Relaxed structures from a DFT study of RhO(cod) adsorbed on Rh(111)

They can include metastable forms and reference structures, such as a clean host or a free molecule. Learned potentials proposed many of the starting structures, and made any amorphous part.

A slab (C8H12ORh101), relaxed in rev-vdW-DF2 with the first 50 atoms held:
122
Lattice="13.4753 0 0 -6.7377 11.67 0 0 0 25" pbc="T T F"
Rh 0 1.556 6
Rh 2.695 1.556 6
Rh 5.39 1.556 6
Rh 8.085 1.556 6
Rh 10.78 1.556 6
Rh -1.347 3.89 6
Rh 1.348 3.89 6
Rh 4.043 3.89 6
Rh 6.738 3.89 6
Rh 9.433 3.89 6
Rh -2.695 6.224 6
Rh 0 6.224 6
Rh 2.695 6.224 6
Rh 5.39 6.224 6
Rh 8.085 6.224 6
Rh -4.043 8.558 6
Rh -1.347 8.558 6
Rh 1.348 8.558 6
Rh 4.043 8.558 6
Rh 6.738 8.558 6
Rh -5.39 10.892 6
Rh -2.695 10.892 6
Rh 0 10.892 6
Rh 2.695 10.892 6
Rh 5.39 10.892 6
Rh 1.348 0.778 8.2
Rh 4.043 0.778 8.2
Rh 6.738 0.778 8.2
Rh 9.433 0.778 8.2
Rh 12.128 0.778 8.2
Rh 0 3.112 8.2
Rh 2.695 3.112 8.2
Rh 5.39 3.112 8.2
Rh 8.085 3.112 8.2
Rh 10.78 3.112 8.2
Rh -1.347 5.446 8.2
Rh 1.348 5.446 8.2
Rh 4.043 5.446 8.2
Rh 6.738 5.446 8.2
Rh 9.433 5.446 8.2
Rh -2.695 7.78 8.2
Rh 0 7.78 8.2
Rh 2.695 7.78 8.2
Rh 5.39 7.78 8.2
Rh 8.085 7.78 8.2
Rh -4.043 10.114 8.2
Rh -1.347 10.114 8.2
Rh 1.348 10.114 8.2
Rh 4.043 10.114 8.2
Rh 6.738 10.114 8.2
Rh 2.693 0.001 10.359
Rh 5.388 0.001 10.36
Rh 8.083 0.002 10.359
Rh 10.776 0.017 10.382
Rh -1.342 2.331 10.354
Rh 1.348 2.341 10.357
Rh 4.043 2.336 10.358
Rh 6.737 2.335 10.36
Rh 9.433 2.333 10.356
Rh -2.693 4.667 10.359
Rh -0.019 4.661 10.386
Rh 2.686 4.666 10.365
Rh 5.39 4.67 10.36
Rh 8.101 4.659 10.389
Rh -1.35 7.002 10.36
Rh 1.343 6.998 10.362
Rh 4.04 7.004 10.359
Rh 6.737 7.001 10.36
Rh 9.432 7.001 10.36
Rh -2.697 9.337 10.36
Rh 0 9.336 10.358
Rh 2.695 9.34 10.361
Rh 5.388 9.347 10.366
Rh 8.083 9.335 10.358
Rh 6.732 11.668 10.359
Rh 0.059 1.526 12.538
Rh 8.044 1.533 12.529
Rh 2.705 1.557 12.529
Rh 5.382 1.557 12.532
Rh 1.35 3.892 12.537
Rh 4.042 3.891 12.532
Rh 6.731 3.89 12.53
Rh -0.001 6.225 12.535
Rh 2.701 6.23 12.533
Rh 5.386 6.227 12.53
Rh 8.083 6.229 12.53
Rh -2.696 6.269 12.529
Rh -4.048 8.564 12.532
Rh -1.342 8.563 12.531
Rh 1.348 8.556 12.533
Rh 4.04 8.551 12.534
Rh 6.736 8.559 12.533
Rh -5.385 10.883 12.529
Rh -2.692 10.89 12.529
Rh -0.003 10.883 12.531
Rh 2.69 10.888 12.533
Rh 5.386 10.894 12.54
Rh 10.758 1.516 12.579
Rh -1.319 3.918 12.606
Rh 9.39 3.911 12.58
O 10.846 3.074 13.908
Rh -1.123 2.04 14.825
H -6.335 11.484 14.977
H 1.544 1.89 15.139
C 0.055 0.492 15.77
C 0.726 1.729 15.856
H 10.01 1.733 16.015
H 4.012 11.156 16.249
C 11.015 1.578 16.428
H 11.251 3.699 16.59
H 1.1 3.626 16.727
C 11.74 2.737 16.785
H 6.15 10.395 16.799
C 11.287 0.176 16.919
C 6.047 11.485 16.909
C 0.773 2.631 17.068
H 1.551 2.275 17.771
C -0.588 2.761 17.776
H 10.855 0.03 17.927
H 13.26 0.075 17.868
H -0.615 3.708 18.336
H -0.719 1.961 18.519

A slab (C8H12ORh101), relaxed in rev-vdW-DF2 with the first 50 atoms held:
122
Lattice="13.4753 0 0 -6.7377 11.67 0 0 0 25" pbc="T T F"
Rh 0 1.556 6
Rh 2.695 1.556 6
Rh 5.39 1.556 6
Rh 8.085 1.556 6
Rh 10.78 1.556 6
Rh -1.347 3.89 6
Rh 1.348 3.89 6
Rh 4.043 3.89 6
Rh 6.738 3.89 6
Rh 9.433 3.89 6
Rh -2.695 6.224 6
Rh 0 6.224 6
Rh 2.695 6.224 6
Rh 5.39 6.224 6
Rh 8.085 6.224 6
Rh -4.043 8.558 6
Rh -1.347 8.558 6
Rh 1.348 8.558 6
Rh 4.043 8.558 6
Rh 6.738 8.558 6
Rh -5.39 10.892 6
Rh -2.695 10.892 6
Rh 0 10.892 6
Rh 2.695 10.892 6
Rh 5.39 10.892 6
Rh 1.348 0.778 8.2
Rh 4.043 0.778 8.2
Rh 6.738 0.778 8.2
Rh 9.433 0.778 8.2
Rh 12.128 0.778 8.2
Rh 0 3.112 8.2
Rh 2.695 3.112 8.2
Rh 5.39 3.112 8.2
Rh 8.085 3.112 8.2
Rh 10.78 3.112 8.2
Rh -1.347 5.446 8.2
Rh 1.348 5.446 8.2
Rh 4.043 5.446 8.2
Rh 6.738 5.446 8.2
Rh 9.433 5.446 8.2
Rh -2.695 7.78 8.2
Rh 0 7.78 8.2
Rh 2.695 7.78 8.2
Rh 5.39 7.78 8.2
Rh 8.085 7.78 8.2
Rh -4.043 10.114 8.2
Rh -1.347 10.114 8.2
Rh 1.348 10.114 8.2
Rh 4.043 10.114 8.2
Rh 6.738 10.114 8.2
Rh 2.698 9.336 10.347
Rh 2.688 0.002 10.358
Rh 1.339 2.334 10.361
Rh 4.036 2.335 10.359
Rh 6.734 2.335 10.359
Rh 9.431 2.334 10.362
Rh 12.12 2.332 10.364
Rh -2.695 4.67 10.36
Rh 0.001 4.676 10.364
Rh 2.69 4.673 10.357
Rh 5.388 4.668 10.357
Rh 8.085 4.668 10.36
Rh -4.042 7.003 10.361
Rh -1.345 7.006 10.361
Rh 1.35 7.024 10.389
Rh 4.042 7.001 10.357
Rh 6.738 7.003 10.362
Rh -5.392 9.336 10.358
Rh -2.694 9.338 10.361
Rh 0.007 9.334 10.37
Rh 5.387 9.336 10.36
Rh -1.344 11.668 10.364
Rh 1.351 11.668 10.366
Rh 4.034 11.663 10.386
Rh 6.725 11.669 10.366
Rh -0.008 1.559 12.535
Rh 2.687 1.557 12.53
Rh 5.379 1.564 12.529
Rh 8.073 1.589 12.529
Rh 10.775 1.561 12.543
Rh -1.345 3.898 12.534
Rh 1.344 3.885 12.533
Rh 4.039 3.886 12.532
Rh 6.736 3.893 12.532
Rh 9.437 3.897 12.532
Rh -2.691 6.222 12.533
Rh 0.009 6.241 12.538
Rh 2.7 6.206 12.528
Rh 5.396 6.208 12.53
Rh 8.094 6.219 12.531
Rh 4.093 8.501 12.522
Rh -4.036 8.56 12.53
Rh -1.361 8.554 12.533
Rh 6.756 8.553 12.531
Rh -5.402 10.897 12.528
Rh -2.709 10.895 12.53
Rh -0.046 10.919 12.524
Rh 1.376 8.559 12.625
Rh 2.677 10.935 12.584
Rh 5.377 10.882 12.562
O 1.968 9.852 14.097
H 6.593 9.353 14.677
Rh 3.864 9.847 14.784
H 4.673 6.638 15.328
H 5.912 11.489 15.398
H 2.537 7.67 15.536
C 5.888 9.361 15.53
H 6.743 7.466 16.025
C 3.381 8.155 16.044
C 5.496 10.639 15.955
C 4.598 7.286 16.221
C 5.902 8.092 16.361
H 2.064 9.695 16.712
C 3.098 9.335 16.758
H 4.459 6.604 17.081
H 11.145 0.276 17.226
C 4.935 10.982 17.315
H 6.104 8.341 17.414
C 3.959 9.919 17.86
H 5.763 11.154 18.03
H 4.505 9.118 18.377
H 3.307 10.385 18.613

A slab (C8H12ORh101), relaxed in rev-vdW-DF2 with the first 50 atoms held:
122
Lattice="13.4753 0 0 -6.7377 11.67 0 0 0 25" pbc="T T F"
Rh 0 1.556 6
Rh 2.695 1.556 6
Rh 5.39 1.556 6
Rh 8.085 1.556 6
Rh 10.78 1.556 6
Rh -1.347 3.89 6
Rh 1.348 3.89 6
Rh 4.043 3.89 6
Rh 6.738 3.89 6
Rh 9.433 3.89 6
Rh -2.695 6.224 6
Rh 0 6.224 6
Rh 2.695 6.224 6
Rh 5.39 6.224 6
Rh 8.085 6.224 6
Rh -4.043 8.558 6
Rh -1.347 8.558 6
Rh 1.348 8.558 6
Rh 4.043 8.558 6
Rh 6.738 8.558 6
Rh -5.39 10.892 6
Rh -2.695 10.892 6
Rh 0 10.892 6
Rh 2.695 10.892 6
Rh 5.39 10.892 6
Rh 1.348 0.778 8.2
Rh 4.043 0.778 8.2
Rh 6.738 0.778 8.2
Rh 9.433 0.778 8.2
Rh 12.128 0.778 8.2
Rh 0 3.112 8.2
Rh 2.695 3.112 8.2
Rh 5.39 3.112 8.2
Rh 8.085 3.112 8.2
Rh 10.78 3.112 8.2
Rh -1.347 5.446 8.2
Rh 1.348 5.446 8.2
Rh 4.043 5.446 8.2
Rh 6.738 5.446 8.2
Rh 9.433 5.446 8.2
Rh -2.695 7.78 8.2
Rh 0 7.78 8.2
Rh 2.695 7.78 8.2
Rh 5.39 7.78 8.2
Rh 8.085 7.78 8.2
Rh -4.043 10.114 8.2
Rh -1.347 10.114 8.2
Rh 1.348 10.114 8.2
Rh 4.043 10.114 8.2
Rh 6.738 10.114 8.2
Rh 5.393 0 10.347
Rh 0.001 0.002 10.361
Rh 8.082 0 10.359
Rh 10.778 0 10.358
Rh 1.351 2.332 10.364
Rh 4.047 2.332 10.366
Rh 6.729 2.327 10.387
Rh 9.42 2.332 10.367
Rh 12.121 2.335 10.358
Rh -0.007 4.668 10.359
Rh 2.691 4.668 10.359
Rh 5.388 4.668 10.362
Rh 8.077 4.666 10.364
Rh 10.772 4.668 10.361
Rh -4.042 7.01 10.364
Rh -1.352 7.007 10.357
Rh 1.345 7.002 10.356
Rh 4.042 7.002 10.36
Rh 6.738 7.004 10.36
Rh -5.388 9.34 10.361
Rh -0.001 9.334 10.355
Rh 2.696 9.337 10.362
Rh 5.391 9.337 10.361
Rh -2.693 9.358 10.389
Rh -4.036 11.668 10.37
Rh -0.014 1.559 12.53
Rh 2.649 1.582 12.524
Rh 10.769 1.561 12.529
Rh -1.355 3.891 12.53
Rh 1.336 3.898 12.529
Rh 4.031 3.922 12.529
Rh 6.733 3.895 12.543
Rh 9.425 3.892 12.535
Rh -2.699 6.218 12.533
Rh -0.004 6.22 12.532
Rh 2.693 6.226 12.532
Rh 5.395 6.231 12.532
Rh 8.087 6.232 12.534
Rh -1.343 8.539 12.527
Rh 1.353 8.541 12.53
Rh -4.034 8.575 12.538
Rh 4.051 8.552 12.531
Rh 6.742 8.556 12.533
Rh 0.05 10.833 12.519
Rh -5.404 10.888 12.533
Rh 2.714 10.886 12.531
Rh 5.397 10.893 12.53
Rh 8.072 1.545 12.564
Rh 5.373 1.598 12.587
Rh -2.668 10.893 12.624
O 4.666 0.513 14.098
H 2.548 11.643 14.669
Rh 6.56 0.488 14.787
H 0.603 8.935 15.283
H 8.623 2.104 15.42
H -1.523 9.983 15.51
C 1.843 11.644 15.522
C 8.201 1.249 15.966
H 2.682 9.734 15.985
C -0.674 10.453 16.023
C 0.535 9.571 16.186
C 1.847 10.362 16.334
H 4.762 0.325 16.717
C -0.945 11.626 16.755
H 0.392 8.878 17.037
C 7.646 1.577 17.333
H 7.127 2.547 17.261
H 2.055 10.593 17.39
C 6.662 0.514 17.863
H 8.478 1.73 18.048
H 0.464 11.37 18.367
H 6.016 0.975 18.625

A slab (C8H12ORh101), relaxed in rev-vdW-DF2 with the first 50 atoms held:
122
Lattice="13.4753 0 0 -6.7377 11.67 0 0 0 25" pbc="T T F"
Rh 0 1.556 6
Rh 2.695 1.556 6
Rh 5.39 1.556 6
Rh 8.085 1.556 6
Rh 10.78 1.556 6
Rh -1.347 3.89 6
Rh 1.348 3.89 6
Rh 4.043 3.89 6
Rh 6.738 3.89 6
Rh 9.433 3.89 6
Rh -2.695 6.224 6
Rh 0 6.224 6
Rh 2.695 6.224 6
Rh 5.39 6.224 6
Rh 8.085 6.224 6
Rh -4.043 8.558 6
Rh -1.347 8.558 6
Rh 1.348 8.558 6
Rh 4.043 8.558 6
Rh 6.738 8.558 6
Rh -5.39 10.892 6
Rh -2.695 10.892 6
Rh 0 10.892 6
Rh 2.695 10.892 6
Rh 5.39 10.892 6
Rh 1.348 0.778 8.2
Rh 4.043 0.778 8.2
Rh 6.738 0.778 8.2
Rh 9.433 0.778 8.2
Rh 12.128 0.778 8.2
Rh 0 3.112 8.2
Rh 2.695 3.112 8.2
Rh 5.39 3.112 8.2
Rh 8.085 3.112 8.2
Rh 10.78 3.112 8.2
Rh -1.347 5.446 8.2
Rh 1.348 5.446 8.2
Rh 4.043 5.446 8.2
Rh 6.738 5.446 8.2
Rh 9.433 5.446 8.2
Rh -2.695 7.78 8.2
Rh 0 7.78 8.2
Rh 2.695 7.78 8.2
Rh 5.39 7.78 8.2
Rh 8.085 7.78 8.2
Rh -4.043 10.114 8.2
Rh -1.347 10.114 8.2
Rh 1.348 10.114 8.2
Rh 4.043 10.114 8.2
Rh 6.738 10.114 8.2
Rh 0.01 0.006 10.339
Rh 2.695 9.336 10.337
Rh 2.693 0 10.358
Rh 1.346 2.333 10.357
Rh 4.042 2.334 10.358
Rh 6.741 2.331 10.362
Rh 9.433 2.331 10.361
Rh 12.122 2.331 10.363
Rh -0.001 4.669 10.361
Rh 2.695 4.671 10.354
Rh 5.391 4.671 10.361
Rh 8.084 4.668 10.361
Rh 10.779 4.667 10.359
Rh -1.35 7.002 10.36
Rh 1.345 7.01 10.372
Rh 4.038 7.011 10.374
Rh 6.734 7.006 10.363
Rh 9.43 7.002 10.36
Rh -2.696 9.335 10.362
Rh 0.006 9.331 10.374
Rh 5.385 9.343 10.372
Rh 8.078 9.332 10.364
Rh -1.346 11.669 10.357
Rh 1.355 11.662 10.377
Rh 4.044 11.664 10.375
Rh 0.003 1.558 12.526
Rh 2.697 1.556 12.529
Rh 5.386 1.56 12.527
Rh 8.085 1.557 12.534
Rh 10.78 1.562 12.547
Rh -1.351 3.891 12.53
Rh 1.344 3.88 12.529
Rh 4.045 3.883 12.528
Rh 6.74 3.888 12.529
Rh 9.434 3.895 12.533
Rh -2.701 6.219 12.53
Rh -0.004 6.217 12.533
Rh 2.688 6.184 12.525
Rh 5.391 6.218 12.533
Rh 8.089 6.22 12.532
Rh -4.044 8.554 12.529
Rh -1.355 8.553 12.531
Rh 6.736 8.556 12.547
Rh -5.388 10.892 12.526
Rh -2.704 10.893 12.53
Rh -0.034 10.902 12.525
Rh 5.424 10.918 12.527
Rh 1.314 8.54 12.58
Rh 4.074 8.512 12.596
Rh 2.68 10.939 12.618
O 2.799 9.393 13.912
Rh 4.426 10.225 14.839
H 12.649 0.789 15.056
H 7.104 10.404 15.058
C 12.342 0.05 15.812
C 6.322 10.505 15.824
H 3.447 8.134 16.14
H 10.88 1.398 16.546
H 5.747 7.641 16.488
C 4.08 8.945 16.52
H 2.375 10.237 16.537
C 3.444 10.182 16.77
C 11.553 0.63 16.962
H 7.477 9.131 16.996
C 6.483 9.602 17.036
C 5.407 8.501 17.087
H 12.231 1.161 17.658
C 3.976 11.246 17.711
H 6.469 10.21 17.954
H 5.278 8.125 18.12
H 9.867 0.075 18.206
H 4.566 10.775 18.51
